Relaxed structures: P63/mmc TaS2(0001) on Pnma SrCO3(100)

9 cells of TaS2(0001) on 2 of SrCO3(100), with [2-1-10] along [011]; the film is strained by +2.5% and −2.6% in the plane and +0.0% along its normal. The learned potential PET-MAD placed the film on the substrate, for up to three pairs of terminations. DFT then relaxed up to 6 Å on each side of the interface, with the rest of the substrate held and the rest of the film rigid, and the same atoms of each slab alone.

The interface (28 C, 84 O, 36 S, 28 Sr and 18 Ta atoms), relaxed in r2SCAN+rVV10:
194
Lattice="5.1074 8.4067 0 -5.1074 8.4067 0 0 0 44.8" pbc="T T F"
C 1.281 2.13 6.841
O -3.823 9.254 6.837
O 1.284 9.254 6.837
C 1.281 10.537 6.841
O 0.17 2.785 6.879
O -2.717 11.195 6.906
O 0.17 11.192 6.879
O 2.39 11.195 6.906
Sr -1.275 9.286 7.68
Sr 3.832 9.286 7.68
Sr 1.275 4.828 7.852
Sr 1.275 13.234 7.852
O -2.392 6.925 8.55
O 2.715 6.925 8.55
O -1.278 4.999 8.637
C -1.278 6.287 8.603
O -0.164 6.925 8.555
O -1.278 13.406 8.637
C -1.278 14.694 8.603
O -0.163 15.332 8.555
O 0.165 1.539 9.757
C 1.279 2.176 9.773
O -2.715 9.944 9.765
O 0.165 9.946 9.757
O 2.392 9.944 9.765
C 1.279 10.582 9.773
O 1.28 3.463 9.876
O 1.28 11.87 9.876
Sr -3.829 7.726 10.595
Sr 1.278 7.726 10.595
Sr -1.277 3.511 10.742
Sr -1.277 11.918 10.742
O -1.276 7.677 11.538
O 3.831 7.677 11.538
O -2.391 5.749 11.608
O -0.163 5.747 11.611
O 2.716 5.749 11.608
C -1.277 6.395 11.607
C 3.831 6.395 11.607
O -0.163 14.154 11.611
O 0.158 2.678 12.689
O -3.831 9.145 12.749
O 1.277 9.145 12.749
C -3.831 10.434 12.687
C 1.277 10.434 12.687
O -2.712 11.084 12.689
O 0.158 11.084 12.689
O 2.395 11.084 12.689
Sr 1.277 4.907 13.6
Sr 1.277 13.314 13.6
Sr -1.277 9.11 13.681
Sr 3.831 9.11 13.681
O -1.277 4.942 14.532
O -1.277 13.349 14.532
C -1.277 6.231 14.594
O -2.395 6.881 14.593
O -0.158 6.881 14.593
O 2.712 6.881 14.593
C -1.277 14.638 14.594
O -0.158 15.288 14.593
O 0.158 1.526 15.646
C 1.277 2.176 15.644
O -2.712 9.932 15.646
O 0.158 9.932 15.646
O 2.395 9.932 15.646
C 1.277 10.583 15.644
O 1.277 3.465 15.707
O 1.277 11.872 15.707
Sr -1.277 3.5 16.638
Sr -3.831 7.703 16.557
Sr 1.277 7.703 16.557
Sr -1.277 11.907 16.638
O -1.277 7.668 17.489
O 3.831 7.668 17.489
O -2.395 5.729 17.55
O -0.158 5.729 17.55
O 2.712 5.729 17.55
C -1.277 6.379 17.551
C 3.831 6.379 17.551
O -0.158 14.136 17.55
O 0.158 2.678 18.603
C -3.831 10.434 18.602
C 1.277 10.434 18.602
O -2.712 11.084 18.603
O 0.158 11.084 18.603
O 2.395 11.084 18.603
O -3.831 9.145 18.664
O 1.277 9.145 18.664
Sr 1.277 4.907 19.515
Sr 1.277 13.314 19.515
Sr -1.277 9.11 19.596
Sr 3.831 9.11 19.596
O -1.277 4.942 20.446
O -1.277 13.349 20.446
C -1.277 6.231 20.509
O -2.395 6.881 20.507
O -0.158 6.881 20.507
O 2.712 6.881 20.507
C -1.277 14.638 20.509
O -0.158 15.288 20.507
O 0.161 1.541 21.572
C 1.277 2.187 21.576
O 1.28 3.47 21.644
O -2.716 9.945 21.575
O 0.162 9.945 21.575
O 2.393 9.948 21.572
C 1.277 10.594 21.576
O 1.274 11.877 21.644
Sr -3.83 7.716 22.46
Sr 1.276 7.715 22.46
Sr -1.277 3.519 22.587
Sr -1.277 11.912 22.585
O -1.277 7.678 23.337
O 3.831 7.67 23.317
O -2.392 5.746 23.371
O -0.162 5.746 23.371
O 2.717 5.738 23.388
C -1.277 6.387 23.383
C 3.831 6.382 23.388
O -0.163 14.145 23.388
O 0.176 2.697 24.58
O -3.822 9.17 24.602
O 1.269 9.17 24.602
C -3.818 10.459 24.58
C 1.265 10.459 24.58
O -2.7 11.096 24.62
O 0.147 11.096 24.62
O 2.378 11.104 24.58
Sr 1.293 5.008 25.422
Sr -1.277 9.015 25.425
Sr 3.831 9.06 25.379
Sr 1.262 13.415 25.422
O -1.277 4.948 26.106
C -1.277 6.229 26.189
C 3.831 6.309 26.226
O -2.386 6.887 26.203
O -0.167 6.888 26.203
O 2.72 6.965 26.178
O -0.165 15.371 26.177
O -1.276 13.431 26.252
S 0.433 2.984 28.885
S 2.112 5.756 28.922
S -2.96 8.585 28.874
S 0.428 8.584 28.874
S 3.841 8.597 28.862
S -1.266 11.367 28.859
S 2.143 11.39 28.884
S 0.463 14.162 28.921
S -1.265 5.781 28.997
Ta 0.452 1.048 30.436
Ta 2.171 3.851 30.441
Ta 3.842 6.73 30.43
Ta 2.123 9.455 30.436
Ta 0.405 12.258 30.441
Ta -1.266 3.849 30.469
Ta -2.994 6.739 30.479
Ta 0.463 6.74 30.48
Ta -1.265 9.473 30.452
S 0.448 2.974 31.982
S -1.266 5.77 32.014
S 2.153 5.759 31.988
S -2.967 8.605 32.026
S 0.435 8.605 32.027
S 3.842 8.59 31.989
S -1.266 11.375 32.008
S 2.128 11.381 31.982
S 0.424 14.166 31.987
S -1.266 2.142 34.998
S -2.968 4.944 34.998
S 0.436 4.944 34.998
S -4.671 7.746 34.998
S -1.266 7.746 34.998
S 2.139 7.746 34.998
S -2.968 10.549 34.998
S 0.437 10.549 34.998
S -1.266 13.351 34.998
Ta 0.434 1.226 36.544
Ta -1.268 4.028 36.544
Ta 2.137 4.028 36.544
Ta -2.971 6.83 36.544
Ta 0.434 6.83 36.544
Ta 3.839 6.83 36.544
Ta -1.268 9.633 36.544
Ta 2.137 9.633 36.544
Ta 0.434 12.435 36.544
S -1.267 2.141 38.105
S -2.97 4.943 38.105
S 0.435 4.943 38.105
S -4.672 7.745 38.105
S -1.267 7.745 38.105
S 2.138 7.745 38.105
S -2.97 10.547 38.105
S 0.435 10.547 38.105
S -1.267 13.35 38.105

The strained slab of P63/mmc TaS2(0001) alone (36 S and 18 Ta atoms), relaxed in r2SCAN+rVV10:
54
Lattice="5.1074 8.4067 0 -5.1074 8.4067 0 0 0 22.4" pbc="T T F"
S 0.44 3.027 6.588
S -1.262 5.829 6.588
S 2.142 5.829 6.588
S -2.965 8.631 6.588
S 0.44 8.631 6.588
S 3.845 8.631 6.588
S -1.263 11.434 6.588
S 2.142 11.434 6.588
S 0.44 14.236 6.588
Ta 0.44 1.131 8.143
Ta -1.263 3.932 8.143
Ta 2.142 3.932 8.143
Ta -2.965 6.734 8.143
Ta 0.44 6.735 8.143
Ta 3.845 6.735 8.143
Ta -1.262 9.538 8.143
Ta 2.143 9.538 8.143
Ta 0.44 12.339 8.143
S 0.44 3.028 9.69
S -1.262 5.83 9.69
S 2.143 5.83 9.691
S -2.965 8.632 9.69
S 0.44 8.632 9.69
S 3.845 8.632 9.69
S -1.263 11.435 9.691
S 2.142 11.434 9.691
S 0.44 14.237 9.69
S -1.26 2.202 12.676
S -2.963 5.004 12.676
S 0.442 5.004 12.676
S -4.665 7.806 12.676
S -1.26 7.806 12.676
S 2.145 7.806 12.676
S -2.963 10.609 12.676
S 0.442 10.609 12.676
S -1.26 13.411 12.676
Ta 0.44 1.286 14.222
Ta -1.263 4.088 14.222
Ta 2.142 4.088 14.222
Ta -2.965 6.89 14.222
Ta 0.44 6.89 14.222
Ta 3.845 6.89 14.222
Ta -1.263 9.693 14.222
Ta 2.142 9.693 14.222
Ta 0.44 12.495 14.222
S -1.262 2.201 15.782
S -2.964 5.003 15.782
S 0.441 5.003 15.782
S -4.667 7.805 15.782
S -1.262 7.805 15.782
S 2.143 7.805 15.782
S -2.964 10.607 15.782
S 0.441 10.607 15.782
S -1.262 13.41 15.782
